Relaxed structures from a DFT study of a free-standing 0.55 nm diameter [10-10] nanowire of Os (P63/mmc); 8 atoms per repeat

They can include metastable forms, forms that only their symmetry keeps from distorting, and reference structures, such as a clean host or a free molecule. Many lattices were held, and may come from another functional.

A wire (8 Os atoms), relaxed in PBEsol:
8
Lattice="4.7467 0 0 0 15.6 0 0 -7.8 13.51" pbc="T F F"
Os 0.706 2.156 5.727
Os 3.129 3.143 5.734
Os 0.755 4.657 5.734
Os 3.079 5.644 5.727
Os 4.041 2.156 7.783
Os 1.618 3.143 7.776
Os 3.992 4.657 7.776
Os 1.668 5.644 7.783

A wire (8 Os atoms, net moment 0.5 μB), relaxed in r2SCAN:
8
Lattice="4.7467 0 0 0 15.6 0 0 -7.8 13.51" pbc="T F F"
Os 0.707 2.172 5.723
Os 3.12 3.118 5.719
Os 0.747 4.683 5.719
Os 3.08 5.627 5.723
Os 4.04 2.172 7.787
Os 1.626 3.118 7.791
Os 3.999 4.683 7.791
Os 1.667 5.628 7.787
